Relaxed structures: Cs2CdHgF6

One point defect at a time was put into Cs2CdHgF6: F vacancy; Cs vacancy. The perfect cell has 30 atoms. Its lattice was held, and the atoms relaxed.

A neutral F vacancy in Cs2CdHgF6 (Fm-3m), 30-atom cell, relaxed in PBE (GPAW):
{"group": "Fmm2", "cell": {"a": 9.217, "b": 27.651, "c": 9.217}, "sites": [["Cd", "4a", 0, 0, 0.9046], ["Cd", "8c", 0, 0.1677, 0.4137], ["Cs", "8b", 0.25, 0.25, 0.1652], ["Cs", "16e", 0.2434, 0.0859, 0.6637], ["F", "4a", 0, 0, 0.6674], ["F", "8c", 0, 0.0812, 0.9317], ["F", "8c", 0, 0.0876, 0.4048], ["F", "8c", 0, 0.1655, 0.6613], ["F", "8c", 0, 0.1686, 0.1687], ["F", "8c", 0, 0.2482, 0.4158], ["F", "8d", 0.2304, 0, 0.9468], ["F", "16e", 0.2464, 0.167, 0.4156], ["Hg", "4a", 0, 0, 0.4007], ["Hg", "8c", 0, 0.1668, 0.9161]]}

A neutral Cs vacancy in Cs2CdHgF6 (Fm-3m), 30-atom cell, relaxed in PBE (GPAW):
{"group": "I-4m2", "cell": {"a": 6.518, "c": 27.651}, "sites": [["Cd", "2c", 0, 0.5, 0.25], ["Cd", "4f", 0, 0.5, 0.5815], ["Cs", "2b", 0, 0, 0.5], ["Cs", "4e", 0, 0, 0.1624], ["Cs", "4e", 0, 0, 0.3336], ["F", "4f", 0, 0.5, 0.1677], ["F", "4f", 0, 0.5, 0.5011], ["F", "4f", 0, 0.5, 0.666], ["F", "8h", 0.2453, 0.2547, 0.25], ["F", "16j", 0.2377, 0.2462, 0.5868], ["Hg", "2d", 0, 0.5, 0.75], ["Hg", "4f", 0, 0.5, 0.0813]]}
